Relaxed structures from a DFT study of an O vacancy near the interface of amorphous SiO2 on amorphous InGaZnO4

They can include metastable forms and reference structures, such as a clean host or a free molecule. Learned potentials proposed many of the starting structures, and made any amorphous part.

A reaction's end (Ga20HIn20O149Si35Zn20, charge +1), relaxed in r2SCAN:
245
Lattice="11 0 0 0 11 0 0 0 26.3236" pbc="T T T"
O 6.845 4.491 0.076
Si 9.132 10.01 0.109
O 7.454 9.774 0.214
O 4.516 10.259 0.26
O 9.477 0.507 0.415
O 6.536 1.839 0.356
O 0.961 7.577 0.371
O 4.532 3.858 0.463
Zn 8.665 2.147 0.635
Zn 0.335 5.675 0.629
O 3.436 7.184 0.639
Ga 6.149 0.076 0.661
O 2.121 2.491 0.719
In 5.281 5.924 0.719
O 1.848 10.39 0.807
O 9.416 5.901 1.101
O 9.861 9.073 1.242
H 3.133 7.63 1.512
Ga 0.764 8.86 1.849
Zn 3.029 3.903 1.938
In 1.862 1.033 2.207
O 9.029 3.195 2.2
O 1.043 4.751 2.215
In 8.93 7.454 2.203
O 6.068 10.825 2.467
O 4.405 5.466 2.613
O 2.631 8.402 2.724
Zn 4.614 9.45 2.663
Ga 10.661 3.619 2.888
O 6.023 2.883 3.133
O 10.877 7.525 3.167
O 0.68 10.259 3.183
O 3.465 10.928 3.256
O 0.443 2.037 3.356
O 3.147 2.548 3.399
Zn 7.865 2.49 3.541
Ga 5.627 4.575 3.725
O 8.143 8.564 3.73
Zn 3.695 6.987 3.761
In 5.02 1.241 3.946
O 7.092 5.703 3.902
Zn 7.385 10.328 3.865
Zn 0.767 5.928 3.973
O 5.139 8.236 4.144
Ga 2.224 9.848 4.13
O 8.572 0.817 4.295
O 10.339 4.557 4.507
In 10.662 0.641 4.715
O 2.431 6.154 4.909
Zn 6.809 7.429 4.923
In 9.952 8.268 4.951
Ga 2.584 2.251 5.155
O 6.08 10.883 5.223
O 1.809 0.579 5.357
O 4.819 4.648 5.402
In 8.397 4.981 5.441
O 7.321 3.165 5.548
O 2.711 8.997 5.644
O 4.305 1.96 5.873
O 8.597 7.004 5.922
Zn 4.992 9.336 5.928
O 10.742 9.877 5.863
O 0.22 6.993 6.112
O 1.89 3.61 6.222
O 10.153 1.897 6.342
Ga 3.201 5.008 6.263
In 7.972 1.283 6.404
Zn 10.905 3.693 6.361
Ga 1.924 7.553 6.516
Ga 5.643 3.516 6.688
O 6.194 7.952 6.891
In 1.994 10.51 7.229
O 9.482 4.793 7.302
O 8.224 10.438 7.307
O 3.059 6.415 7.424
Ga 4.523 0.981 7.623
O 6.159 1.835 7.597
O 6.636 4.919 7.609
Ga 10.044 6.634 7.554
O 4.236 10.164 7.551
Zn 10.071 9.852 7.732
Ga 7.531 8.817 7.839
O 4.032 3.936 7.87
O 2.761 1.309 8.112
O 1.595 8.635 8.142
Zn 5.659 6.604 8.338
O 9.234 8.135 8.309
Zn 10.398 1.692 8.384
O 8.509 2.222 8.448
O 0.363 0.031 8.499
Ga 2.433 3.062 8.45
Ga 7.972 4.034 8.608
O 0.592 3.287 8.722
O 0.398 6.168 8.799
Ga 6.799 1.486 9.425
In 2.314 6.987 9.397
O 4.378 7.643 9.472
O 6.858 9.141 9.537
O 5.024 0.735 9.664
Ga 10.801 4.681 9.677
In 4.768 9.628 9.72
Zn 4.86 4.135 9.84
O 6.636 3.319 9.911
O 8.964 4.913 9.919
Zn 0.966 9.684 10.017
O 3.158 3.047 10.233
O 6.293 6.109 10.4
O 3.501 5.573 10.567
O 2.869 10.139 10.735
O 7.68 0.703 10.836
O 10.318 10.345 10.834
In 8.373 9.62 10.883
In 3.179 1.145 10.999
O 1.412 8.019 11.079
Ga 7.938 5.854 11.208
O 0.564 4.974 11.331
Ga 4.799 6.742 11.316
O 9.793 2.531 11.395
Zn 2.397 4.279 11.535
O 8.974 7.311 11.639
Ga 10.599 0.908 11.815
In 7.762 2.66 11.818
O 1.298 1.612 11.96
O 4.781 8.51 12.031
O 5.727 2.498 12.333
In 0.164 6.914 12.341
Zn 10.592 3.839 12.616
O 7.618 4.649 12.569
In 2.724 8.94 12.742
O 7.591 9.478 12.803
O 3.626 1.114 13.073
O 4.593 5.73 13.065
O 9.944 0.065 13.386
O 2.21 6.874 13.378
Si 5.138 1.54 13.54
O 2.484 4.176 13.462
Zn 8.53 7.898 13.539
Ga 5.781 9.201 13.524
O 10.242 5.507 13.629
O 5.957 0.135 13.662
Zn 7.934 0.21 13.694
O 10.422 8.399 13.665
O 1.383 10.171 13.749
In 5.982 4.236 13.9
Si 3.142 5.636 13.894
In 1.919 2.037 14.001
O 8.238 2.105 13.996
O 10.875 2.683 14.137
Si 10.845 9.894 14.127
O 6.675 7.766 14.395
O 4.112 9.215 14.513
O 5.14 2.544 14.779
Si 9.483 2.545 14.974
Si 9.778 5.458 15.18
O 8.678 6.655 15.408
O 9.109 4.029 15.526
O 6.376 5.317 15.54
O 3.451 5.673 15.481
Si 7.027 6.746 15.627
O 10.349 10.019 15.679
O 2.109 2.029 15.983
O 0.068 5.693 16.109
Si 4.086 9.698 16.082
O 9.731 1.536 16.208
O 5.404 10.607 16.294
O 2.771 10.53 16.481
O 7.906 10.765 16.535
Si 9.514 10.996 16.66
O 4.402 3.751 17.043
Si 3.62 5.142 17.009
O 6.678 7.431 17.047
Si 2.5 1.005 17.137
O 4.237 8.468 17.108
Si 6.516 0.2 17.285
O 6.333 1.805 17.427
O 2.122 5.001 17.632
Si 0.595 5.527 17.616
Si 4.975 2.555 17.938
Si 5.288 7.513 17.881
O 3.814 1.431 18.005
O 4.498 6.115 17.972
O 1.324 0.891 18.237
O 9.984 10.716 18.172
O 0.525 7.008 18.282
O 10.629 4.524 18.451
O 6.429 10.562 18.778
Si 10.964 0.674 19.041
O 10.118 2.037 19.224
O 5.745 8.083 19.339
O 5.331 3.16 19.411
O 2.561 8.054 19.65
Si 10.382 3.539 19.706
Si 1.082 7.391 19.735
Si 5.828 9.607 19.927
O 4.289 9.934 20.339
O 0.291 0.049 20.489
O 3.134 4.185 20.454
O 0.113 8.434 20.503
O 9.125 4.027 20.622
O 1.191 6.041 20.607
O 0.686 3.488 20.659
Si 4.702 3.906 20.676
Si 3.297 8.791 20.895
O 5.354 5.372 20.972
Si 1.731 4.614 21.096
O 6.648 9.756 21.311
Si 0.585 9.735 21.361
O 4.045 7.644 21.79
O 2.149 9.538 21.758
O 4.896 3 22.004
Si 8.807 3.921 22.195
Si 5.003 6.4 22.167
O 7.49 3.043 22.484
O 1.843 4.746 22.703
O 6.421 6.968 22.68
O 8.572 5.412 22.822
O 8.869 8.08 22.763
O 10.804 9.842 22.761
Si 6.705 10.382 22.82
O 6.026 0.849 22.901
Si 6.061 2.45 22.972
O 10.103 3.365 22.997
O 8.294 10.629 23.106
Si 7.94 6.845 23.184
O 4.299 5.551 23.399
Si 9.389 9.49 23.407
Si 2.847 5.008 23.916
O 6.059 9.445 23.956
O 5.737 2.968 24.481
Si 10.474 3.338 24.574
O 2.869 3.604 24.738
O 0.636 2.255 24.847
O 2.314 6.266 24.831
O 7.869 6.865 24.823
O 9.578 9.373 25.009
O 2.71 8.988 25.141
O 2.869 0.831 25.151
O 10.815 4.822 25.221
O 9.03 3.071 25.306
Si 2.155 2.299 25.424
In 6.276 8.193 25.528
In 8.662 5.145 25.685
Si 2.315 7.55 25.792
Si 2.989 10.403 25.954
Si 5.853 3.219 26.071

A reaction's end (Ga20HIn20O149Si35Zn20, charge +1), relaxed in r2SCAN:
245
Lattice="11 0 0 0 11 0 0 0 26.3236" pbc="T T T"
Si 8.86 9.438 0.23
O 6.747 1.804 0.337
In 8.975 4.294 0.346
O 4.903 3.837 0.488
O 1.53 7.586 0.55
Ga 6.239 0.098 0.655
Zn 9.246 1.342 0.707
O 2.267 2.59 0.75
O 9.169 7.977 0.791
O 2.117 10.46 0.839
In 5.462 5.793 0.966
Zn 0.058 6.399 1.332
O 9.178 10.623 1.283
O 9.4 5.564 1.902
O 9.182 2.894 2.007
Ga 1.448 8.83 1.995
Zn 2.857 4.011 2.117
In 7.807 6.951 2.06
In 2.062 1.095 2.253
O 1.038 4.804 2.362
O 6.144 10.745 2.439
O 4.262 5.357 2.701
Ga 10.686 3.627 2.911
O 3.049 8.509 2.878
Zn 4.804 9.411 2.893
O 0.339 7.551 3.007
O 6.052 2.836 3.124
O 0.934 10.272 3.145
O 0.451 1.984 3.254
O 3.634 0.006 3.386
Zn 7.885 2.399 3.376
O 3.15 2.597 3.508
O 8.114 8.406 3.593
Zn 7.582 10.244 3.742
Ga 5.547 4.479 3.78
Zn 3.794 6.966 3.836
O 7.027 5.609 3.934
In 5.183 1.214 4.086
Zn 0.845 5.847 4.138
O 8.616 0.824 4.201
Ga 2.374 9.988 4.293
O 5.258 8.168 4.38
In 10.002 8.11 4.545
In 10.694 0.609 4.644
O 10.347 4.418 4.577
O 2.545 6.116 4.998
Zn 6.927 7.405 5.071
Ga 2.643 2.209 5.248
O 6.304 10.826 5.24
O 1.803 0.552 5.447
In 8.397 4.863 5.437
O 4.822 4.518 5.465
O 7.301 3.074 5.557
O 10.502 9.775 5.595
O 2.758 9.004 5.737
O 8.725 6.898 5.782
O 4.331 1.838 5.956
O 0.28 6.975 5.963
Zn 5.157 9.32 6.056
O 10.148 1.785 6.333
O 1.92 3.552 6.33
In 7.974 1.178 6.354
Zn 10.902 3.579 6.437
Ga 3.255 4.96 6.365
Ga 1.977 7.498 6.501
Ga 5.702 3.465 6.764
O 6.328 7.927 7.026
O 9.494 4.747 7.299
In 2.108 10.447 7.336
Ga 10.076 6.605 7.399
O 3.125 6.401 7.476
Zn 10.124 9.758 7.503
O 8.252 10.495 7.528
O 6.202 1.788 7.634
O 6.668 4.896 7.621
O 4.324 10.136 7.624
Ga 4.563 0.959 7.769
O 4.062 3.872 7.922
Ga 7.617 8.83 7.988
O 1.572 8.565 8.117
O 2.782 1.261 8.227
O 9.316 8.083 8.227
Zn 10.374 1.582 8.395
Zn 5.696 6.604 8.418
O 0.352 10.926 8.428
O 8.539 2.22 8.482
Ga 2.41 3.033 8.463
Ga 7.998 4.024 8.633
O 0.56 3.219 8.745
O 0.439 6.1 8.669
Ga 6.89 1.467 9.432
In 2.3 6.969 9.402
O 4.366 7.652 9.517
Ga 10.787 4.689 9.629
O 5.071 0.718 9.727
O 6.91 9.077 9.677
O 6.651 3.302 9.929
Zn 4.859 4.093 9.893
O 8.96 4.954 9.922
In 4.823 9.611 9.851
Zn 0.894 9.664 9.998
O 3.131 3.046 10.253
O 6.266 6.084 10.421
O 3.478 5.562 10.58
O 2.834 10.135 10.735
O 10.315 10.406 10.849
O 7.679 0.71 10.904
In 3.114 1.141 10.995
In 8.39 9.665 11.007
O 1.355 8.023 11.054
Ga 7.923 5.862 11.221
O 0.522 5.011 11.3
Ga 4.766 6.739 11.327
O 9.744 2.57 11.424
Zn 2.34 4.282 11.527
O 8.942 7.328 11.678
Ga 10.556 0.957 11.85
In 7.718 2.67 11.859
O 1.254 1.662 11.969
O 4.768 8.534 12.018
O 5.666 2.552 12.342
In 0.119 6.938 12.345
Zn 10.556 3.884 12.61
O 7.591 4.672 12.593
In 2.669 8.966 12.716
O 7.581 9.491 12.915
O 3.564 1.133 13.067
O 4.545 5.748 13.074
O 9.89 0.092 13.405
O 2.167 6.899 13.358
Si 5.074 1.562 13.525
O 2.423 4.197 13.456
Ga 5.734 9.219 13.531
O 5.9 0.16 13.604
Zn 8.493 7.886 13.589
O 10.239 5.535 13.66
O 10.392 8.427 13.682
O 1.339 10.209 13.734
Zn 7.874 0.222 13.828
In 5.926 4.242 13.899
Si 3.085 5.655 13.884
In 1.871 2.066 14.012
O 8.178 2.13 14.027
O 10.821 2.718 14.136
Si 10.808 9.926 14.134
O 6.555 7.735 14.38
O 4.028 9.23 14.468
O 5.066 2.548 14.778
Si 9.436 2.586 14.98
Si 9.723 5.491 15.194
O 8.597 6.68 15.369
O 9.053 4.064 15.532
O 3.369 5.678 15.474
O 6.322 5.292 15.555
Si 6.939 6.738 15.611
O 10.336 10.066 15.697
O 2.004 2.027 16
Si 3.999 9.712 16.035
O 9.692 1.587 16.221
O 10.955 5.747 16.185
O 5.327 10.624 16.184
O 7.848 10.816 16.389
O 2.689 10.533 16.468
Si 9.459 0.043 16.637
O 4.308 3.749 17.044
Si 3.52 5.135 17
O 6.601 7.422 17.03
Si 2.404 0.997 17.146
O 4.174 8.484 17.055
Si 6.447 0.215 17.165
O 6.252 1.809 17.351
O 2.026 4.986 17.622
Si 0.513 5.547 17.676
Si 5.196 7.512 17.84
Si 4.9 2.541 17.909
O 4.39 6.128 17.945
O 3.737 1.416 17.992
O 9.838 10.783 18.176
O 1.229 0.862 18.254
O 0.498 7.027 18.343
O 10.559 4.565 18.55
O 6.368 10.523 18.62
Si 10.858 0.69 19.065
O 10.066 2.078 19.298
O 5.642 8.079 19.296
O 5.309 3.115 19.381
O 2.516 8.191 19.634
Si 10.303 3.579 19.809
Si 1.099 7.409 19.778
Si 5.82 9.609 19.825
O 3.034 3.993 20.331
O 4.332 9.994 20.375
O 0.149 0.005 20.494
Si 4.613 3.884 20.602
O 1.339 6.051 20.609
O 0.096 8.373 20.607
O 9.069 4.073 20.747
O 0.586 3.54 20.785
O 5.129 5.411 20.813
Si 3.264 8.898 20.894
Si 1.752 4.58 21.096
O 6.82 9.771 21.079
Si 0.512 9.73 21.402
O 3.968 7.706 21.762
O 2.103 9.645 21.751
O 4.843 3.1 21.997
Si 4.97 6.466 22.016
Si 8.752 3.982 22.331
O 6.464 7.018 22.28
O 6.027 0.874 22.507
O 7.422 3.116 22.561
Si 6.675 10.404 22.572
O 2.006 4.699 22.684
O 10.71 9.817 22.795
Si 6.004 2.427 22.884
O 8.504 5.465 22.95
O 9.995 3.357 23.151
Si 7.748 6.838 23.214
O 8.767 8.061 23.19
O 8.183 10.597 23.157
O 4.411 5.677 23.362
O 5.763 9.469 23.501
Si 9.332 9.543 23.556
Si 2.967 5.107 23.893
O 5.641 2.64 24.45
O 0.902 2.373 24.716
Si 10.534 3.232 24.671
O 2.304 6.371 24.701
O 3.072 3.788 24.838
O 7.086 6.827 24.772
H 7.016 5.891 25.12
O 2.79 9.099 25.058
O 9.627 9.671 25.142
O 3.005 0.966 25.151
In 5.675 8.555 25.243
Si 2.341 2.457 25.44
O 9.396 2.425 25.542
O 10.633 4.65 25.473
Si 2.671 7.578 25.692
O 7.131 4.394 25.811
Si 6.067 3.128 25.93
Si 3.102 10.51 25.864
O 4.25 7.304 26.195
O 7.203 9.619 26.281
O 4.684 10.3 26.294

A reaction's end (Ga20HIn20O149Si35Zn20, charge +1), relaxed in r2SCAN:
245
Lattice="11 0 0 0 11 0 0 0 26.3236" pbc="T T T"
O 6.9 4.513 0.031
Si 9.445 10.081 0.111
O 4.575 10.303 0.108
O 6.655 1.863 0.324
O 9.791 0.568 0.433
Zn 0.521 5.676 0.517
O 1.487 7.441 0.501
O 7.694 9.905 0.477
Zn 8.787 2.138 0.604
O 4.62 3.789 0.554
Ga 6.034 0.219 0.68
O 2.114 2.484 0.711
O 1.951 10.395 0.79
In 5.459 5.902 0.948
O 9.603 5.887 1.004
O 10.174 9.024 1.099
H 7.59 9.706 1.431
Ga 1.048 8.81 1.842
Zn 3.029 3.871 1.933
In 9.099 7.459 2.059
In 1.86 1.024 2.206
O 9.023 3.184 2.188
O 1.063 4.721 2.19
O 6.075 10.706 2.419
O 4.301 5.398 2.658
Zn 4.578 9.378 2.676
O 2.708 8.474 2.825
Ga 10.662 3.622 2.856
O 5.995 2.801 3.15
O 10.971 7.513 3.138
O 0.738 10.27 3.158
O 0.429 2.036 3.346
O 3.497 10.944 3.261
O 3.131 2.546 3.432
Zn 7.859 2.5 3.54
O 8.209 8.625 3.477
Ga 5.549 4.485 3.749
Zn 3.645 6.968 3.712
O 7.027 5.591 3.822
Zn 0.802 5.89 3.914
Zn 7.377 10.308 3.929
In 5.005 1.199 4.013
O 5.136 8.186 4.183
Ga 2.247 9.891 4.183
O 8.552 0.817 4.302
O 10.331 4.564 4.477
In 10.658 0.631 4.688
Zn 6.814 7.408 4.701
O 2.408 6.163 4.939
In 9.954 8.237 4.873
Ga 2.572 2.247 5.18
O 6.056 10.818 5.235
O 1.803 0.57 5.387
O 4.787 4.604 5.43
In 8.37 5.004 5.401
O 7.319 3.168 5.553
O 8.473 7.057 5.697
O 2.705 9.006 5.697
O 10.688 9.861 5.802
O 4.287 1.932 5.915
Zn 4.988 9.252 5.981
O 0.173 7.002 6.136
O 10.165 1.902 6.325
O 1.875 3.602 6.254
Zn 10.882 3.712 6.316
Ga 3.184 5.005 6.287
In 8.003 1.307 6.424
Ga 1.9 7.538 6.509
Ga 5.641 3.512 6.722
O 6.178 7.941 6.966
O 9.466 4.841 7.262
In 2.019 10.494 7.268
O 8.218 10.459 7.34
O 3.029 6.411 7.442
O 6.169 1.828 7.607
O 6.631 4.912 7.625
Ga 10.111 6.612 7.627
O 4.244 10.153 7.589
Ga 4.529 0.97 7.66
Zn 10.071 9.827 7.677
Ga 7.517 8.829 7.844
O 4.027 3.929 7.894
O 2.764 1.295 8.166
O 9.221 8.105 8.239
O 1.562 8.614 8.162
Zn 10.414 1.683 8.366
O 8.528 2.243 8.45
Zn 5.687 6.615 8.376
O 0.347 0.008 8.475
Ga 2.428 3.055 8.469
Ga 7.977 4.047 8.61
O 0.589 3.264 8.756
O 0.421 6.125 8.856
Ga 6.814 1.492 9.435
In 2.328 6.986 9.415
O 4.376 7.645 9.507
O 6.881 9.147 9.565
O 5.043 0.735 9.685
Ga 10.81 4.636 9.736
In 4.788 9.625 9.748
O 6.646 3.324 9.921
Zn 4.862 4.131 9.852
O 8.974 4.928 9.915
Zn 0.96 9.671 10.016
O 3.162 3.047 10.253
O 6.302 6.119 10.413
O 3.513 5.566 10.587
O 2.869 10.136 10.74
O 7.7 0.722 10.848
O 10.329 10.358 10.837
In 8.382 9.642 10.907
In 3.176 1.141 11.001
O 1.415 8.018 11.096
Ga 7.947 5.862 11.216
Ga 4.804 6.745 11.334
O 9.805 2.556 11.406
O 0.579 4.967 11.371
Zn 2.415 4.276 11.56
O 8.983 7.318 11.646
Ga 10.602 0.922 11.817
In 7.77 2.673 11.83
O 1.302 1.62 11.974
O 4.787 8.517 12.049
O 5.737 2.5 12.349
In 0.17 6.914 12.358
O 7.618 4.66 12.576
Zn 10.606 3.84 12.655
In 2.725 8.943 12.75
O 7.595 9.488 12.824
O 3.632 1.111 13.076
O 4.595 5.736 13.084
O 9.945 0.074 13.386
O 2.212 6.876 13.397
O 2.49 4.176 13.487
Zn 8.533 7.902 13.548
Ga 5.781 9.206 13.545
Si 5.14 1.542 13.55
O 10.227 5.515 13.638
O 5.959 0.139 13.69
Zn 7.935 0.218 13.716
O 10.425 8.407 13.669
O 1.386 10.182 13.756
In 5.982 4.237 13.909
Si 3.145 5.639 13.914
In 1.927 2.027 14.014
O 8.243 2.115 14.007
Si 10.846 9.903 14.126
O 10.881 2.681 14.166
O 6.677 7.764 14.403
O 4.107 9.216 14.529
O 5.13 2.549 14.788
Si 9.483 2.55 14.993
Si 9.774 5.465 15.192
O 8.68 6.663 15.428
O 9.111 4.035 15.542
O 6.383 5.314 15.549
O 3.455 5.674 15.5
Si 7.027 6.747 15.637
O 10.348 10.025 15.677
O 2.112 2.018 15.995
O 0.077 5.698 16.102
Si 4.074 9.684 16.103
O 9.718 1.536 16.225
O 5.398 10.581 16.326
O 2.761 10.518 16.507
O 7.901 10.752 16.534
Si 9.508 10.99 16.662
Si 3.617 5.132 17.025
O 4.396 3.74 17.056
O 6.669 7.43 17.055
O 4.219 8.445 17.118
Si 2.492 0.999 17.155
Si 6.518 0.184 17.3
O 6.328 1.788 17.426
O 2.115 4.994 17.64
Si 0.585 5.511 17.613
Si 4.974 2.541 17.943
Si 5.28 7.502 17.891
O 3.809 1.422 18.021
O 4.499 6.099 17.99
O 1.306 0.904 18.248
O 9.979 10.7 18.17
O 0.495 6.979 18.302
O 10.606 4.497 18.416
O 6.456 10.556 18.801
Si 10.942 0.671 19.042
O 10.07 2.02 19.226
O 5.742 8.077 19.346
O 5.353 3.139 19.412
O 2.539 8.041 19.629
Si 10.354 3.528 19.683
Si 1.07 7.362 19.747
Si 5.814 9.602 19.932
O 4.263 9.939 20.282
O 3.138 4.156 20.406
O 0.263 0.036 20.487
O 0.107 8.41 20.516
O 0.678 3.461 20.605
O 9.113 4.052 20.603
O 1.206 6.017 20.626
Si 4.705 3.898 20.661
O 5.348 5.371 20.939
Si 3.284 8.795 20.858
Si 1.736 4.565 21.065
Si 0.583 9.723 21.35
O 6.573 9.732 21.353
O 2.15 9.55 21.729
O 4.036 7.657 21.757
O 4.892 3.002 21.999
Si 4.985 6.404 22.127
Si 8.789 3.942 22.177
O 7.481 3.048 22.471
O 6.391 6.997 22.647
O 1.858 4.611 22.671
O 8.54 5.425 22.827
O 8.845 8.085 22.779
O 10.817 9.823 22.758
Si 6.718 10.397 22.837
O 6.017 0.852 22.924
Si 6.055 2.458 22.971
O 10.096 3.378 22.951
O 8.321 10.671 22.993
Si 7.892 6.861 23.189
O 4.279 5.547 23.339
Si 9.375 9.514 23.355
Si 2.829 5.023 23.874
O 6.208 9.486 24.066
O 5.738 2.97 24.483
Si 10.509 3.354 24.516
O 2.206 6.321 24.652
O 0.678 2.279 24.782
O 2.889 3.682 24.803
O 7.781 6.859 24.824
O 2.699 9.063 25.038
O 9.521 9.462 24.966
O 2.89 0.884 25.107
O 10.859 4.836 25.142
O 9.082 3.076 25.281
Si 2.175 2.341 25.413
In 8.716 5.17 25.637
Si 2.631 7.536 25.642
In 6.149 8.165 25.6
Si 3.013 10.439 25.87
Si 5.902 3.245 26.065
O 4.157 7.226 26.134

A reaction's end (Ga20HIn20O149Si35Zn20, charge +1), relaxed in r2SCAN:
245
Lattice="11 0 0 0 11 0 0 0 26.3236" pbc="T T T"
O 7.526 9.708 0.203
Si 9.232 9.973 0.15
O 6.705 1.83 0.383
O 4.688 3.754 0.531
O 9.452 0.447 0.639
Zn 0.52 5.709 0.559
O 1.629 7.433 0.57
Ga 6.323 0.088 0.743
Zn 8.802 2.176 0.668
O 2.226 2.485 0.707
O 2.154 10.411 0.811
In 5.526 5.719 0.947
O 9.585 5.976 0.9
O 10.049 8.948 1.133
H 6.815 6.99 1.34
Ga 0.976 8.705 1.923
Zn 3.009 3.874 1.99
In 8.901 7.436 2.055
In 1.926 1.002 2.202
O 9.014 3.265 2.232
O 1.063 4.715 2.208
O 6.054 10.718 2.489
O 4.332 5.372 2.658
Zn 4.599 9.374 2.804
Ga 10.683 3.599 2.883
O 2.703 8.443 2.878
O 10.915 7.441 3.106
O 0.739 10.225 3.126
O 6.002 2.812 3.155
O 0.415 1.973 3.27
O 3.507 10.928 3.344
O 3.124 2.529 3.45
Zn 7.864 2.47 3.534
O 8.173 8.507 3.649
Zn 3.667 6.946 3.741
Ga 5.569 4.477 3.802
O 7.035 5.591 3.932
Zn 7.408 10.254 3.886
In 5.049 1.187 4.03
Zn 0.785 5.874 3.974
Ga 2.227 9.864 4.198
O 8.55 0.79 4.268
O 5.151 8.153 4.253
O 10.366 4.504 4.523
In 10.643 0.61 4.665
O 2.429 6.113 4.937
Zn 6.829 7.361 4.912
In 9.955 8.187 4.865
Ga 2.582 2.205 5.197
O 6.128 10.819 5.265
O 1.762 0.552 5.39
In 8.397 4.914 5.426
O 4.774 4.563 5.454
O 7.295 3.113 5.566
O 2.693 8.998 5.717
O 10.658 9.834 5.78
O 4.282 1.881 5.926
O 8.588 6.947 5.854
Zn 5.013 9.272 6
O 0.209 6.971 6.101
O 10.129 1.849 6.322
O 1.88 3.556 6.281
Ga 3.174 4.976 6.304
In 7.955 1.234 6.402
Zn 10.889 3.641 6.379
Ga 1.909 7.524 6.528
Ga 5.635 3.484 6.75
O 6.217 7.914 6.952
O 9.466 4.761 7.299
In 2.008 10.475 7.273
O 3.041 6.391 7.449
O 8.209 10.443 7.399
Ga 10.037 6.596 7.537
O 6.15 1.801 7.622
O 6.622 4.892 7.631
O 4.245 10.128 7.601
Ga 4.515 0.946 7.691
Zn 10.069 9.798 7.663
O 4.018 3.899 7.907
Ga 7.527 8.805 7.894
O 2.746 1.268 8.18
O 1.553 8.6 8.161
O 9.231 8.095 8.279
Zn 10.37 1.645 8.377
Zn 5.664 6.588 8.379
O 8.499 2.208 8.46
Ga 2.401 3.034 8.458
O 0.331 10.985 8.48
Ga 7.963 4.017 8.621
O 0.558 3.243 8.742
O 0.391 6.122 8.781
Ga 6.807 1.468 9.436
In 2.289 6.966 9.411
O 4.352 7.628 9.494
O 6.857 9.108 9.597
O 5.021 0.714 9.699
Ga 10.778 4.657 9.682
In 4.768 9.604 9.779
O 6.623 3.302 9.925
Zn 4.835 4.102 9.868
O 8.944 4.92 9.921
Zn 0.917 9.663 10.012
O 3.122 3.036 10.247
O 6.272 6.097 10.415
O 3.477 5.555 10.581
O 2.831 10.124 10.74
O 7.664 0.7 10.865
In 8.356 9.634 10.935
O 10.298 10.353 10.857
In 3.127 1.13 10.986
O 1.37 8.012 11.081
Ga 7.92 5.853 11.218
O 0.529 4.981 11.336
Ga 4.771 6.733 11.321
O 9.755 2.541 11.41
Zn 2.355 4.271 11.535
O 8.948 7.315 11.662
Ga 10.556 0.917 11.834
In 7.726 2.657 11.836
O 1.256 1.62 11.96
O 4.759 8.517 12.02
O 5.684 2.525 12.337
In 0.127 6.926 12.355
Zn 10.549 3.859 12.62
O 7.599 4.652 12.582
In 2.681 8.948 12.727
O 7.574 9.485 12.856
O 3.583 1.12 13.059
O 4.559 5.736 13.071
O 9.905 0.078 13.415
O 2.176 6.881 13.376
Si 5.091 1.547 13.526
O 2.446 4.181 13.461
Ga 5.742 9.209 13.518
O 5.915 0.145 13.625
O 10.223 5.524 13.648
Zn 8.499 7.898 13.563
O 10.395 8.414 13.699
O 1.353 10.19 13.746
Zn 7.893 0.21 13.776
In 5.943 4.23 13.894
Si 3.103 5.64 13.887
In 1.88 2.046 13.989
O 8.195 2.119 14.014
O 10.835 2.707 14.14
Si 10.822 9.912 14.146
O 6.597 7.745 14.375
O 4.049 9.226 14.486
O 5.09 2.539 14.776
Si 9.444 2.577 14.975
Si 9.735 5.482 15.19
O 8.623 6.675 15.39
O 9.065 4.056 15.531
O 6.34 5.298 15.54
O 3.4 5.671 15.476
Si 6.966 6.739 15.607
O 10.368 10.064 15.715
O 2.079 2.047 15.968
O -0.001 5.726 16.148
Si 4.021 9.713 16.052
O 9.704 1.587 16.222
O 5.352 10.617 16.215
O 7.881 10.796 16.407
O 2.713 10.542 16.486
Si 9.486 0.044 16.647
O 4.369 3.753 17.044
Si 3.563 5.128 16.998
O 6.619 7.424 17.024
Si 2.44 1.025 17.13
O 4.192 8.487 17.077
Si 6.486 0.206 17.179
O 6.292 1.801 17.358
O 2.066 4.951 17.615
Si 0.565 5.547 17.637
Si 5.224 7.513 17.848
Si 4.942 2.538 17.908
O 3.767 1.428 17.994
O 4.417 6.128 17.953
O 1.235 0.959 18.211
O 9.872 10.823 18.192
O 0.597 7.039 18.276
O 10.577 4.609 18.524
O 6.433 10.53 18.647
Si 10.89 0.758 19.054
O 10.065 2.13 19.326
O 5.7 8.079 19.3
O 5.345 3.106 19.384
O 2.628 8.146 19.615
Si 1.177 7.427 19.715
Si 10.339 3.641 19.794
Si 5.879 9.607 19.838
O 3.111 4.047 20.401
O 4.389 9.986 20.374
O 0.257 0.077 20.469
O 0.18 8.444 20.483
Si 4.693 3.884 20.619
O 1.352 6.083 20.587
O 0.649 3.574 20.728
O 9.127 4.208 20.753
O 5.256 5.396 20.821
Si 3.353 8.86 20.883
Si 1.788 4.627 21.096
O 6.837 9.775 21.123
Si 0.616 9.766 21.323
O 2.19 9.627 21.711
O 4.058 7.68 21.774
O 4.946 3.072 21.996
Si 5.03 6.418 22.047
Si 8.838 4.003 22.326
O 6.513 6.946 22.397
O 7.527 3.112 22.554
Si 6.776 10.404 22.623
O 6.107 0.871 22.658
O 1.976 4.772 22.695
O 10.833 9.825 22.72
Si 6.096 2.447 22.928
O 8.898 8.045 22.926
O 10.159 3.412 23.036
O 8.327 10.621 23.069
O 8.558 5.425 23.184
O 4.439 5.568 23.332
Si 7.828 6.911 23.284
Si 9.437 9.51 23.414
O 6.003 9.432 23.636
Si 3.004 5.021 23.896
O 5.748 2.772 24.481
Si 10.62 3.381 24.594
O 3.03 3.623 24.732
O 0.785 2.288 24.815
O 2.502 6.252 24.847
O 7.459 6.981 24.888
O 9.686 9.511 25
O 3.022 0.871 25.101
O 2.9 9.015 25.096
O 10.971 4.878 25.161
Si 2.3 2.325 25.41
O 9.21 3.101 25.377
In 6.031 8.539 25.41
In 8.735 5.217 25.548
Si 2.838 7.527 25.779
Si 3.182 10.44 25.883
Si 5.955 3.145 26.036
O 6.925 4.468 26.209
O 4.441 7.314 26.271
O 4.803 10.266 26.302
